Relaxed point defects in Pb3Mg2Se5 (R-3m)

Each is one defect in a periodic cell, named by the atoms that it adds and removes. Nearby atoms may have rearranged, and its site needn't be the most stable one. Unless it was free, the lattice is the bulk crystal's, which may come from another functional.

Se in place of one Mg atom (Mg13Pb21Se36, charge -3, atomic moments summing to 0.6 μB), loosely relaxed in r2SCAN+rVV10:
70
Lattice="-8.2571 -7.1509 0 2.0643 -10.7263 0 0 -2.3836 17.2564" pbc="T T T"
Pb 1.998 -10.593 0.218
Pb -4.305 -14.375 0.272
Pb 0.248 -7.275 0.388
Se -6.18 -12.51 1.811
Se -0.541 -9.812 1.84
Se -4.159 -9.494 1.927
Se -5.62 -6.216 1.9
Se -2.105 -13.19 1.968
Se -1.946 -5.943 1.956
Se -0.071 -2.295 1.977
Se -5.996 -15.729 2.172
Mg -4.089 -11.87 3.372
Mg -0.055 -11.936 3.403
Mg -6.191 -8.398 3.39
Mg -2.134 -8.321 3.379
Mg -4.037 -4.759 3.438
Mg 0.017 -4.704 3.396
Se -6.192 -18.022 4.905
Se -4.009 -14.226 4.907
Se -6.176 -10.712 4.893
Se -2.101 -10.724 4.89
Se -4.097 -7.184 4.922
Se -0.086 -7.101 4.871
Se -2.052 -3.574 4.861
Pb -4.17 -16.644 6.691
Pb -6.202 -13.164 6.68
Pb 0.053 -9.509 6.686
Pb -2.085 -13.116 6.753
Pb -4.117 -9.534 6.835
Pb -2.018 -5.982 6.752
Pb 0.021 -2.348 6.773
Se -6.204 -15.497 8.601
Se -2.044 -8.364 8.632
Se -6.189 -8.311 8.638
Se -2.114 -15.484 8.653
Se -4.148 -11.939 8.652
Se 0.046 -11.883 8.679
Se 0.019 -4.814 8.692
Pb -6.21 -17.872 10.486
Pb -4.133 -14.307 10.496
Pb -6.213 -10.727 10.488
Pb -2.072 -10.731 10.49
Pb -4.113 -7.134 10.494
Pb -0.006 -7.131 10.514
Pb -2.077 -3.569 10.46
Se -4.105 -16.693 12.426
Se -6.24 -13.083 12.409
Se -2.096 -13.142 12.394
Se -4.095 -9.508 12.386
Se -0.005 -9.544 12.428
Se -2.058 -5.961 12.414
Se -0.035 -2.383 12.396
Mg -6.267 -15.525 13.926
Mg -2.102 -15.479 13.923
Mg -4.139 -11.911 13.909
Mg 0.04 -11.944 13.91
Mg -6.193 -8.269 13.899
Mg -2.067 -8.344 13.922
Mg 0.001 -4.766 13.926
Se -6.142 -10.544 15.229
Se -6.203 -17.884 15.301
Se -4.309 -14.335 15.26
Se -0.039 -14.326 15.324
Se -1.985 -10.839 15.263
Se -4.096 -7.129 15.345
Se -0.032 -7.143 15.363
Pb -3.936 -9.583 17.139
Pb -2.231 -13.218 17.193
Pb -6.247 -12.909 17.177
Pb -2.074 -5.963 17.251

Se in place of one Pb atom (Mg14Pb20Se36, charge +2), relaxed in r2SCAN+rVV10:
70
Lattice="-8.2571 -7.1509 0 2.0643 -10.7263 0 0 -2.3836 17.2564" pbc="T T T"
Pb -0.001 -7.175 0.013
Pb -2.066 -3.568 0.005
Se -6.185 -13.115 1.94
Se -2.054 -13.085 1.911
Se -0.015 -9.562 1.91
Se -4.149 -9.529 1.922
Se -2.072 -5.963 1.91
Se -6.198 -5.927 1.946
Se 0.027 -2.394 1.926
Mg -6.228 -15.531 3.344
Mg -4.113 -11.915 3.362
Mg 0.024 -11.939 3.37
Mg -2.072 -8.353 3.363
Mg -6.182 -8.319 3.361
Mg -4.101 -4.773 3.367
Mg 0.016 -4.782 3.372
Se -6.166 -17.899 4.835
Se -2.013 -10.737 4.809
Se 0.03 -7.202 4.841
Se -2.041 -3.603 4.812
Se -4.004 -14.244 4.891
Se -6.202 -10.834 4.931
Se -4.147 -7.178 4.857
Pb -2.04 -13.126 6.732
Pb -4.105 -16.718 6.762
Pb -6.17 -13.13 6.762
Pb -4.079 -9.562 6.821
Pb 0.001 -9.553 6.752
Pb -2.049 -5.97 6.782
Pb 0.012 -2.421 6.805
Se -6.07 -8.413 8.505
Se -2.066 -15.467 8.611
Se -4.083 -11.946 8.616
Se -2.049 -8.36 8.624
Se 0.019 -4.81 8.627
Se -6.216 -15.751 8.892
Se 0.236 -11.779 8.888
Se -6.205 -17.875 10.408
Pb -4.131 -14.295 10.507
Pb -6.201 -10.702 10.47
Pb -0.016 -7.2 10.549
Pb -4.175 -7.14 10.472
Pb -2.06 -3.58 10.504
Pb -2.03 -10.695 10.557
Se -4.383 -16.788 12.202
Se -0.025 -2.124 12.214
Se -6.247 -13.083 12.411
Se -2.08 -13.104 12.434
Se -4.168 -9.514 12.409
Se -2.102 -5.925 12.447
Se -0.129 -9.464 12.521
Mg -6.237 -8.318 13.835
Mg -6.237 -15.508 13.86
Mg -1.984 -15.423 13.947
Mg -4.142 -11.91 13.87
Mg 0.004 -11.871 13.858
Mg -2.13 -8.315 13.89
Mg -0.012 -4.869 13.945
Se -6.176 -17.879 15.336
Se -4.132 -14.349 15.261
Se 0.071 -14.259 15.303
Se -6.227 -10.723 15.274
Se -2.093 -10.718 15.34
Se -4.172 -7.114 15.284
Se -0.014 -7.189 15.372
Pb -6.209 -13.111 17.243
Pb -2.075 -13.109 17.231
Pb -4.141 -9.529 17.233
Pb -4.127 -16.679 17.253
Pb -8.236 -9.519 17.254

Se in place of one Pb atom (Mg14Pb20Se36, charge +1, atomic moments summing to 0.7 μB), loosely relaxed in r2SCAN+rVV10:
70
Lattice="-8.2571 -7.1509 0 2.0643 -10.7263 0 0 -2.3836 17.2564" pbc="T T T"
Pb 0.005 -7.173 0.011
Pb -8.232 -7.13 0.002
Pb -2.064 -3.565 0.014
Se -6.184 -13.116 1.94
Se -2.055 -13.108 1.906
Se -0.011 -9.555 1.894
Se -4.137 -9.526 1.929
Se -2.071 -5.964 1.905
Se 0.03 -2.397 1.929
Se -6.197 -5.922 1.951
Mg -6.22 -15.525 3.352
Mg -4.101 -11.923 3.371
Mg 0.023 -11.942 3.371
Mg -2.06 -8.359 3.373
Mg -6.179 -8.316 3.37
Mg -4.099 -4.77 3.379
Mg 0.014 -4.789 3.379
Se -6.163 -17.889 4.833
Se -1.985 -10.747 4.794
Se -4.131 -7.176 4.837
Se 0.027 -7.196 4.835
Se -2.038 -3.609 4.817
Se -4.007 -14.238 4.895
Se -6.191 -10.847 4.908
Pb -2.031 -13.111 6.74
Pb -4.104 -16.73 6.775
Pb -6.167 -13.129 6.776
Pb -4.077 -9.566 6.789
Pb 0.004 -9.556 6.761
Pb -2.05 -5.972 6.775
Pb 0.033 -2.407 6.813
Se -6.057 -8.411 8.462
Se -2.058 -15.467 8.605
Se -4.106 -11.954 8.622
Se -2.054 -8.356 8.63
Se 0.017 -4.813 8.614
Se -6.185 -15.772 8.883
Se 0.245 -11.797 8.871
Se -6.199 -17.882 10.464
Pb -4.136 -14.296 10.501
Pb -6.205 -10.687 10.454
Pb -4.186 -7.156 10.456
Pb -0.006 -7.221 10.547
Pb -2.062 -3.577 10.493
Pb -2.014 -10.692 10.551
Se -4.411 -16.795 12.213
Se -0.047 -2.124 12.231
Se -6.24 -13.07 12.402
Se -2.075 -13.109 12.434
Se -4.178 -9.516 12.403
Se -2.107 -5.918 12.435
Se -0.177 -9.441 12.547
Mg -6.24 -8.325 13.833
Mg -6.258 -15.505 13.854
Mg -4.148 -11.913 13.863
Mg -0.014 -11.855 13.858
Mg -2.147 -8.307 13.897
Mg -0.017 -4.872 13.94
Mg -1.961 -15.408 13.955
Se -4.134 -14.353 15.25
Se -6.19 -17.881 15.333
Se 0.076 -14.249 15.309
Se -6.233 -10.725 15.274
Se -4.175 -7.106 15.282
Se -2.112 -10.731 15.368
Se -0.008 -7.162 15.384
Pb -6.203 -13.119 17.24
Pb -2.08 -13.113 17.238
Pb -4.147 -9.53 17.245
Pb -4.14 -16.671 17.255

Mg in place of one Se atom (Mg15Pb21Se34, charge +2), loosely relaxed in r2SCAN+rVV10:
70
Lattice="-8.2571 -7.1509 0 2.0643 -10.7263 0 0 -2.3836 17.2564" pbc="T T T"
Pb -6.192 -10.695 0.073
Pb -2.076 -10.73 0.072
Pb -4.103 -7.164 0.083
Pb -2.057 -3.583 0.09
Se -6.185 -13.129 1.896
Se -2.089 -13.14 1.915
Se 0.02 -9.512 1.925
Se -6.214 -5.952 1.923
Se -2.034 -5.97 1.943
Se -0.013 -2.338 1.931
Se -4.118 -9.524 1.968
Mg -4.117 -4.765 3.348
Mg 0.005 -4.756 3.346
Mg -6.183 -15.486 3.369
Mg -4.117 -11.931 3.363
Mg -0.015 -11.926 3.35
Mg -6.205 -8.342 3.369
Mg -2.051 -8.328 3.37
Se -4.134 -14.29 4.842
Se -6.181 -10.733 4.817
Se -2.063 -10.726 4.828
Se -6.18 -17.868 4.872
Se -4.122 -7.154 4.861
Se 0.021 -7.131 4.862
Se -2.07 -3.57 4.857
Pb -4.13 -16.659 6.742
Pb -6.195 -13.124 6.722
Pb -2.038 -13.108 6.726
Pb -4.138 -9.523 6.713
Pb -0.013 -9.545 6.731
Pb 0.026 -2.387 6.728
Pb -2.059 -5.956 6.757
Se -6.254 -15.505 8.59
Se 0.045 -11.94 8.592
Se -6.186 -8.286 8.597
Se -2.03 -15.444 8.689
Se -2.123 -8.335 8.687
Se 0.017 -4.809 8.705
Se -4.13 -11.922 8.768
Pb -4.237 -14.344 10.396
Pb -1.993 -10.783 10.395
Pb -6.179 -10.621 10.396
Pb -6.199 -17.867 10.488
Pb -4.115 -7.132 10.474
Pb -0.034 -7.137 10.466
Pb -2.065 -3.594 10.472
Se -2.236 -13.253 12.336
Se -6.233 -12.895 12.341
Se -3.921 -9.582 12.35
Se -2.062 -5.948 12.437
Se 0.17 -9.625 12.741
Se -0.018 -2.179 12.734
Se -4.301 -16.796 12.754
Mg -6.194 -14.94 13.825
Mg -0.479 -12.205 13.817
Mg -5.715 -8.598 13.83
Mg -2.104 -15.559 13.947
Mg -4.132 -11.91 13.888
Mg -1.984 -8.336 13.945
Mg -0.036 -4.697 13.944
Mg -6.206 -17.873 14.357
Se -4.138 -14.259 15.388
Se -0.06 -14.331 15.383
Se -2.096 -10.768 15.379
Se -6.163 -10.725 15.387
Se -4.059 -7.187 15.39
Se 0.029 -7.081 15.384
Pb -6.191 -20.106 17.194
Pb -4.265 -16.774 17.186
Pb 0.16 -9.624 17.18

Mg in place of one Se atom (Mg15Pb21Se34, charge +4), relaxed in r2SCAN+rVV10:
70
Lattice="-8.2571 -7.1509 0 2.0643 -10.7263 0 0 -2.3836 17.2564" pbc="T T T"
Pb -6.188 -17.804 0.1
Pb -4.177 -14.332 0.073
Pb -6.161 -10.709 0.11
Pb -2.088 -10.696 0.122
Pb -4.156 -7.169 0.126
Pb 0.027 -7.176 0.093
Pb -2.051 -3.552 0.098
Se -2.257 -13.253 1.85
Se -1.88 -6.025 1.875
Se -0.013 -2.148 1.876
Se -6.215 -13.1 1.98
Se -4.121 -9.506 2.019
Se -0.014 -9.532 2.03
Se -6.19 -5.95 2.04
Mg -6.212 -15.489 3.447
Mg -4.161 -11.924 3.376
Mg -6.168 -8.288 3.429
Mg -2.043 -8.346 3.419
Mg 0.01 -4.837 3.441
Mg -4.191 -4.75 3.438
Mg 0.083 -11.865 3.47
Se -2.083 -3.572 4.723
Se -2.075 -10.811 4.819
Se -6.212 -10.697 4.794
Se -6.161 -17.88 4.946
Se -4.174 -14.267 4.88
Se -4.05 -7.132 4.882
Se 0.012 -7.144 4.925
Pb -4.057 -16.635 6.717
Pb -2.103 -13.166 6.696
Pb -6.208 -13.014 6.716
Pb -4.057 -9.551 6.678
Pb -0.055 -9.531 6.689
Pb -0.001 -2.447 6.661
Pb -2.054 -5.941 6.851
Se -6.243 -15.442 8.505
Se -0.02 -11.987 8.532
Se -6.153 -8.364 8.496
Se -2.055 -15.477 8.739
Se -4.092 -11.927 8.748
Se -2.11 -8.34 8.676
Se 0.024 -4.8 8.791
Pb -6.193 -17.877 9.798
Pb -4.207 -14.316 10.472
Pb -2.009 -10.776 10.466
Pb -6.162 -10.654 10.491
Pb -4.109 -7.143 10.538
Pb -0.035 -7.13 10.546
Pb -2.075 -3.602 10.566
Se -2.224 -13.218 12.423
Se -6.232 -12.941 12.425
Se -3.928 -9.594 12.438
Se -2.073 -5.965 12.476
Mg -6.174 -17.905 12.612
Se 0.007 -2.424 12.689
Se -4.101 -16.703 12.752
Se 0.014 -9.558 12.812
Mg -6.199 -15.006 13.93
Mg -0.465 -12.137 13.926
Mg -5.72 -8.573 13.929
Mg -2.023 -15.495 14.043
Mg -4.143 -11.914 13.954
Mg -0.031 -4.777 14.035
Mg -2.061 -8.304 14.051
Se -4.149 -14.29 15.464
Se -0.013 -14.278 15.451
Se -2.116 -10.759 15.48
Se -6.186 -10.696 15.457
Se -4.078 -7.146 15.464
Se 0.013 -7.104 15.47

Mg in place of one Se atom (Mg15Pb21Se34, charge -2), loosely relaxed in r2SCAN+rVV10:
70
Lattice="-8.2571 -7.1509 0 2.0643 -10.7263 0 0 -2.3836 17.2564" pbc="T T T"
Pb -6.177 -10.671 0.03
Pb -0.006 -7.151 0.033
Pb -4.101 -7.128 0.019
Pb -2.055 -3.583 0.03
Se -2.141 -13.182 1.848
Se -6.224 -13.029 1.92
Se -4.069 -9.565 1.944
Se -6.139 -5.95 1.876
Se -2.042 -5.934 1.915
Se -0.035 -9.63 1.976
Se -0.064 -2.356 2.012
Mg -6.151 -17.828 2.988
Mg -4.088 -11.859 3.444
Mg -0.446 -12.15 3.497
Mg -1.953 -8.325 3.487
Mg -4.126 -4.82 3.491
Mg 0.003 -4.708 3.487
Mg -6.092 -14.969 3.717
Mg -5.735 -8.544 3.74
Se -3.921 -14.084 4.834
Se -2.066 -10.668 4.917
Se -3.854 -7.148 4.867
Se -0.019 -6.996 4.878
Se -2.082 -3.609 4.889
Se -6.12 -10.858 4.958
Pb -5.255 -17.281 5.545
Pb 0.22 -9.634 6.69
Pb 0.046 -2.117 6.651
Pb -6.109 -13.251 6.876
Pb -2.03 -13.115 6.888
Pb -4.141 -9.433 6.907
Pb -2.051 -5.939 6.91
Se -2.106 -15.496 8.669
Se -4.108 -11.898 8.654
Se 0.044 -11.9 8.719
Se -2.066 -8.34 8.745
Se 0.073 -4.76 8.66
Se -6.18 -15.524 8.839
Se -6.193 -8.325 8.754
Pb -2.077 -3.636 10.431
Pb -6.169 -17.876 10.528
Pb -4.138 -14.324 10.512
Pb -2.023 -10.705 10.513
Pb -6.22 -10.649 10.47
Pb -4.111 -7.15 10.475
Pb 0.06 -7.097 10.472
Se -4.148 -16.653 12.509
Se -6.191 -13.123 12.515
Se -2.033 -13.123 12.479
Se -4.115 -9.54 12.488
Se -0.021 -9.531 12.48
Se -2.102 -5.945 12.536
Se 0.024 -2.411 12.506
Mg -2.082 -15.501 13.846
Mg -6.206 -15.45 13.844
Mg -4.089 -11.939 13.831
Mg -0.019 -11.909 13.819
Mg -6.174 -8.345 13.821
Mg -0.001 -4.794 13.82
Mg -2.063 -8.343 13.857
Se -6.217 -17.894 15.321
Se 0.007 -14.306 15.348
Se -6.175 -10.739 15.349
Se -4.154 -14.28 15.389
Se -2.051 -10.752 15.354
Se -4.158 -7.166 15.38
Se 0.008 -7.2 15.401
Pb -8.245 -9.531 17.002
Pb -4.185 -16.715 17.23
Pb -2.041 -13.131 17.234

Mg in place of one Se atom (Mg15Pb21Se34, charge -4), relaxed in r2SCAN+rVV10:
70
Lattice="-8.2571 -7.1509 0 2.0643 -10.7263 0 0 -2.3836 17.2564" pbc="T T T"
Pb -6.188 -10.73 0.011
Pb -2.06 -10.729 0.001
Pb -4.131 -7.154 -0.001
Pb -0.02 -7.144 0.008
Pb -2.058 -3.578 0.002
Se -6.202 -13.114 1.948
Se -2.059 -13.117 1.904
Se -4.151 -9.564 1.878
Se -0.041 -9.522 1.911
Se -6.18 -5.931 1.89
Se -2.005 -5.913 1.893
Se -0.008 -2.378 1.854
Mg -6.187 -15.464 3.417
Mg -4.173 -11.943 3.443
Mg -0.04 -11.867 3.418
Mg -2.053 -8.369 3.41
Mg -6.176 -8.297 3.407
Mg -4.115 -4.755 3.405
Mg 0.023 -4.745 3.428
Se -6.22 -17.826 4.665
Se -4.027 -7.138 4.673
Se -4.091 -14.341 4.793
Se -2.19 -10.786 4.779
Se -6.236 -10.623 4.795
Se -0.009 -7.154 4.812
Se -2.013 -3.519 4.811
Pb -4.127 -9.459 6.737
Pb -2.088 -5.964 6.727
Pb -2.08 -13.084 6.78
Pb 0.052 -2.297 6.759
Pb -4.284 -16.66 6.945
Pb -6.172 -13.298 6.883
Pb 0.188 -9.468 6.87
Se -0.033 -4.647 8.449
Se -4.065 -11.804 8.537
Mg -6.196 -15.499 8.629
Se -2.109 -8.311 8.608
Se -4.074 -4.803 8.648
Se -0.054 -12.035 8.722
Se -6.152 -8.467 8.806
Pb 0.161 -7.171 10.314
Pb -6.2 -17.697 10.38
Pb -4.31 -14.375 10.375
Pb -6.237 -10.818 10.495
Pb -2.039 -10.754 10.479
Pb -4.095 -7.153 10.528
Pb -2.056 -3.657 10.521
Se -4.112 -16.688 12.444
Se -4.174 -9.597 12.444
Se -1.935 -13.056 12.475
Se -0.031 -9.5 12.465
Se 0.05 -2.493 12.462
Se -6.161 -13.168 12.589
Se -2.162 -5.979 12.586
Mg -6.192 -15.528 13.839
Mg -2.07 -15.471 13.847
Mg -4.083 -11.975 13.837
Mg 0.049 -11.899 13.813
Mg -6.21 -8.369 13.827
Mg -0.01 -4.819 13.849
Mg -2.072 -8.362 13.852
Se -6.178 -17.879 15.308
Se -4.081 -14.319 15.345
Se 0.03 -14.278 15.378
Se -6.18 -10.738 15.402
Se -2.065 -10.727 15.353
Se -4.183 -7.203 15.364
Se -0.008 -7.184 15.366
Pb -4.103 -16.697 17.248
Pb 0 -2.386 17.244

Mg in place of one Se atom (Mg15Pb21Se34, charge -1, atomic moments summing to 0.5 μB), loosely relaxed in r2SCAN+rVV10:
70
Lattice="-8.2571 -7.1509 0 2.0643 -10.7263 0 0 -2.3836 17.2564" pbc="T T T"
Pb -6.174 -10.663 0.01
Pb -0.012 -7.151 0.021
Pb -4.119 -7.136 0.032
Pb -2.055 -3.593 0.014
Se -2.179 -13.207 1.827
Se -6.237 -13.016 1.928
Se -4.054 -9.588 1.944
Se -6.183 -5.963 1.945
Se -2.04 -5.931 1.925
Se 0.001 -9.643 2.032
Se -0.037 -2.317 2.051
Mg -6.15 -17.836 3.148
Mg -0.487 -12.166 3.409
Mg -4.09 -11.914 3.428
Mg -1.984 -8.339 3.473
Mg -4.113 -4.825 3.465
Mg -0.016 -4.71 3.471
Mg -6.152 -14.948 3.687
Mg -5.74 -8.602 3.698
Se -3.935 -14.159 4.841
Se -2.057 -10.701 4.908
Se -3.888 -7.151 4.857
Se -0.058 -7.023 4.911
Se -2.058 -3.564 4.881
Se -6.139 -10.879 4.96
Pb -5.098 -17.215 5.724
Pb 0.223 -9.557 6.639
Pb 0.107 -2.187 6.625
Pb -6.104 -13.249 6.901
Pb -2.035 -13.116 6.892
Pb -4.121 -9.443 6.904
Pb -2.1 -5.921 6.906
Se 0.074 -4.698 8.584
Se -2.128 -15.494 8.689
Se -4.107 -11.899 8.656
Se 0.05 -11.897 8.699
Se -6.177 -8.331 8.734
Se -2.01 -8.343 8.674
Se -6.205 -15.513 8.838
Pb -2.086 -3.613 10.424
Pb -6.171 -17.886 10.52
Pb -4.145 -14.318 10.524
Pb -2.01 -10.708 10.497
Pb -6.217 -10.643 10.479
Pb -4.095 -7.152 10.473
Pb 0.049 -7.082 10.479
Se -4.119 -16.66 12.492
Se -6.202 -13.12 12.516
Se -2.032 -13.102 12.464
Se -4.119 -9.539 12.48
Se -0.017 -9.502 12.457
Se -2.102 -5.946 12.529
Se 0.025 -2.401 12.495
Mg -6.194 -15.458 13.838
Mg -2.069 -15.497 13.846
Mg -4.097 -11.926 13.83
Mg -0.015 -11.903 13.816
Mg -6.173 -8.344 13.819
Mg -0.005 -4.785 13.821
Mg -2.069 -8.337 13.853
Se -6.225 -17.889 15.311
Se 0.012 -14.303 15.346
Se -4.141 -14.284 15.394
Se -6.177 -10.73 15.358
Se -2.061 -10.74 15.363
Se -4.146 -7.16 15.397
Se 0.009 -7.205 15.41
Pb -8.25 -9.525 17.056
Pb -4.211 -16.736 17.225
Pb -2.03 -13.136 17.221

Mg in place of one Se atom (Mg15Pb21Se34, charge -3, atomic moments summing to 0.4 μB), relaxed in r2SCAN+rVV10:
70
Lattice="-8.2571 -7.1509 0 2.0643 -10.7263 0 0 -2.3836 17.2564" pbc="T T T"
Pb -2.06 -10.729 0
Pb -8.253 -7.151 0.008
Pb -4.127 -7.147 -0.002
Pb -0.018 -7.142 0.015
Pb -2.059 -3.585 0.001
Se -6.197 -13.084 1.942
Se -2.069 -13.117 1.912
Se -4.15 -9.561 1.89
Se -0.04 -9.516 1.903
Se -6.161 -5.934 1.889
Se -2.022 -5.929 1.897
Se 0.004 -2.382 1.884
Mg -6.176 -15.424 3.368
Mg -4.158 -11.928 3.45
Mg -0.053 -11.913 3.386
Mg -2.077 -8.364 3.401
Mg -6.132 -8.319 3.394
Mg -4.111 -4.758 3.427
Mg 0.033 -4.717 3.428
Se -6.221 -17.785 4.63
Se -4.033 -7.135 4.715
Se -4.101 -14.321 4.811
Se -2.148 -10.774 4.789
Se -6.2 -10.606 4.838
Se -0.002 -7.135 4.801
Se -2.007 -3.533 4.818
Pb 0.215 -9.463 6.704
Pb -4.362 -16.776 6.831
Pb -6.23 -13.239 6.841
Pb -2.086 -13.114 6.786
Pb -4.054 -9.506 6.791
Pb -2.15 -5.962 6.768
Pb 0.062 -2.295 6.777
Se -0.055 -4.623 8.442
Se -4.078 -11.867 8.545
Mg -6.201 -15.499 8.628
Se -2.118 -15.533 8.61
Se -2 -8.308 8.645
Se -0.042 -11.974 8.71
Se -6.13 -8.492 8.814
Pb -6.143 -17.756 10.419
Pb 0.238 -7.057 10.435
Pb -4.346 -14.383 10.538
Pb -6.248 -10.821 10.479
Pb -2.035 -10.728 10.471
Pb -4.033 -7.154 10.488
Pb -2.132 -3.608 10.466
Se -4.179 -9.582 12.438
Se -0.023 -9.52 12.446
Se 0.015 -2.511 12.42
Se -4.119 -16.707 12.454
Se -1.976 -13.069 12.464
Se -2.156 -5.979 12.544
Se -6.156 -13.207 12.628
Mg 0.034 -11.915 13.805
Mg -6.218 -8.397 13.827
Mg -2.076 -8.358 13.83
Mg -6.202 -15.569 13.888
Mg -2.047 -15.475 13.856
Mg -4.068 -11.928 13.869
Mg -0.053 -4.797 13.864
Se -6.183 -17.909 15.314
Se -2.052 -10.724 15.344
Se -4.082 -14.325 15.355
Se 0.028 -14.28 15.367
Se -6.19 -10.732 15.372
Se -4.164 -7.186 15.361
Se -0.025 -7.182 15.368
Pb -4.104 -16.7 17.242
Pb -6.191 -13.113 17.248

Pb in place of one Se atom (Mg14Pb22Se34, charge -2), relaxed in r2SCAN+rVV10:
70
Lattice="-8.2571 -7.1509 0 2.0643 -10.7263 0 0 -2.3836 17.2564" pbc="T T T"
Pb -6.188 -10.726 0.006
Pb -2.061 -10.729 0
Pb -0.002 -7.144 0.003
Pb -2.064 -3.583 0.002
Se -6.193 -13.11 1.932
Se -2.063 -13.133 1.889
Se -4.14 -9.535 1.87
Se -0.002 -9.53 1.919
Se -2.031 -5.951 1.915
Se -6.189 -5.949 1.934
Se -0.023 -2.377 1.885
Mg -6.189 -15.496 3.412
Mg -4.162 -11.927 3.384
Mg -0.014 -11.921 3.391
Mg -2.04 -8.364 3.387
Mg -6.181 -8.318 3.382
Mg -4.117 -4.782 3.396
Mg 0.013 -4.76 3.4
Se -2.147 -10.808 4.74
Se -6.205 -17.879 4.797
Se -4.12 -14.322 4.81
Se -6.213 -10.618 4.754
Se -4.021 -7.184 4.764
Se 0.024 -7.153 4.825
Se -2.057 -3.573 4.814
Pb -4.111 -9.54 6.716
Pb -4.131 -16.688 6.788
Pb -6.176 -13.119 6.806
Pb -2.075 -13.105 6.755
Pb 0.021 -9.534 6.794
Pb -2.053 -5.978 6.762
Pb 0.026 -2.38 6.758
Pb -6.19 -15.497 8.628
Se -0.041 -11.974 8.629
Se -4.081 -11.868 8.627
Se -6.162 -8.4 8.623
Se -2.112 -8.331 8.631
Se -4.073 -4.784 8.626
Se -0.025 -4.714 8.632
Pb -6.203 -17.873 10.451
Pb -4.142 -14.307 10.459
Pb -6.213 -10.734 10.501
Pb -2.047 -10.736 10.502
Pb 0.011 -7.154 10.469
Pb -4.13 -7.136 10.492
Pb -2.075 -3.573 10.541
Se -4.147 -16.689 12.433
Se -4.13 -9.541 12.441
Se -0.002 -9.52 12.446
Se -6.174 -13.112 12.458
Se -1.976 -13.034 12.515
Se -2.165 -5.931 12.492
Se 0.024 -2.499 12.505
Mg -6.19 -15.496 13.844
Mg -2.082 -15.478 13.867
Mg -4.107 -11.92 13.865
Mg 0.037 -11.916 13.875
Mg -6.2 -8.353 13.857
Mg -2.069 -8.333 13.86
Mg -0.006 -4.799 13.876
Se -6.188 -17.884 15.325
Se -4.12 -14.311 15.337
Se -4.156 -7.164 15.341
Se 0.002 -7.166 15.322
Se 0.018 -14.307 15.388
Se -6.165 -10.739 15.371
Se -2.06 -10.708 15.367
Pb 0.001 -2.39 17.249
Pb -4.121 -16.698 17.254
Pb -4.123 -9.533 17.254

Pb in place of one Se atom (Mg14Pb22Se34, charge -1, atomic moments summing to 0.6 μB), loosely relaxed in r2SCAN+rVV10:
70
Lattice="-8.2571 -7.1509 0 2.0643 -10.7263 0 0 -2.3836 17.2564" pbc="T T T"
Pb -4.123 -14.313 0.005
Pb -6.189 -10.724 0
Pb -2.06 -10.729 -0.001
Pb -8.253 -7.157 -0.001
Pb -4.135 -7.15 -0.002
Pb -2.054 -3.581 0.001
Se -6.189 -13.112 1.92
Se -2.052 -13.127 1.891
Se -4.144 -9.546 1.879
Se 0.002 -9.529 1.914
Se -2.046 -5.951 1.905
Se -6.185 -5.95 1.944
Se -0.005 -2.386 1.903
Mg -6.194 -15.495 3.399
Mg -4.14 -11.927 3.359
Mg -0.004 -11.924 3.377
Mg -2.026 -8.358 3.378
Mg -6.177 -8.333 3.376
Mg -4.112 -4.782 3.379
Mg 0.007 -4.788 3.386
Se -6.198 -17.895 4.806
Se -4.11 -14.305 4.813
Se -2.12 -10.786 4.763
Se -6.203 -10.691 4.794
Se -4.024 -7.205 4.771
Se 0.034 -7.159 4.84
Se -2.056 -3.582 4.824
Pb -2.068 -13.128 6.743
Pb -4.099 -9.512 6.737
Pb -4.136 -16.682 6.767
Pb -6.122 -13.078 6.803
Pb 0.015 -9.595 6.818
Pb -2.038 -5.985 6.765
Pb 0.022 -2.384 6.769
Pb -6.189 -15.496 8.629
Se -0.031 -11.971 8.638
Se -4.092 -11.871 8.617
Se -6.185 -8.371 8.63
Se -2.101 -8.337 8.631
Se -4.085 -4.777 8.626
Se -0.002 -4.744 8.627
Pb -4.139 -14.247 10.436
Pb -6.259 -17.914 10.455
Pb -6.209 -10.731 10.49
Pb -2.056 -10.711 10.512
Pb 0.016 -7.162 10.489
Pb -4.147 -7.133 10.49
Pb -2.085 -3.602 10.52
Se -4.155 -16.683 12.416
Se -4.13 -9.533 12.433
Se -0.014 -9.536 12.443
Se -6.181 -13.096 12.45
Se -2.003 -13.055 12.493
Se -2.161 -5.91 12.485
Se 0.016 -2.424 12.464
Mg -6.185 -15.498 13.855
Mg -2.095 -15.484 13.878
Mg -4.118 -11.917 13.88
Mg 0.017 -11.913 13.898
Mg -6.193 -8.326 13.871
Mg -2.074 -8.332 13.878
Mg -0.009 -4.782 13.882
Se -6.189 -17.88 15.336
Se -4.124 -14.313 15.341
Se -0.001 -7.165 15.311
Se 0.023 -14.295 15.377
Se -6.182 -10.729 15.354
Se -2.07 -10.715 15.365
Se -4.141 -7.164 15.351
Pb 0.003 -9.529 17.252
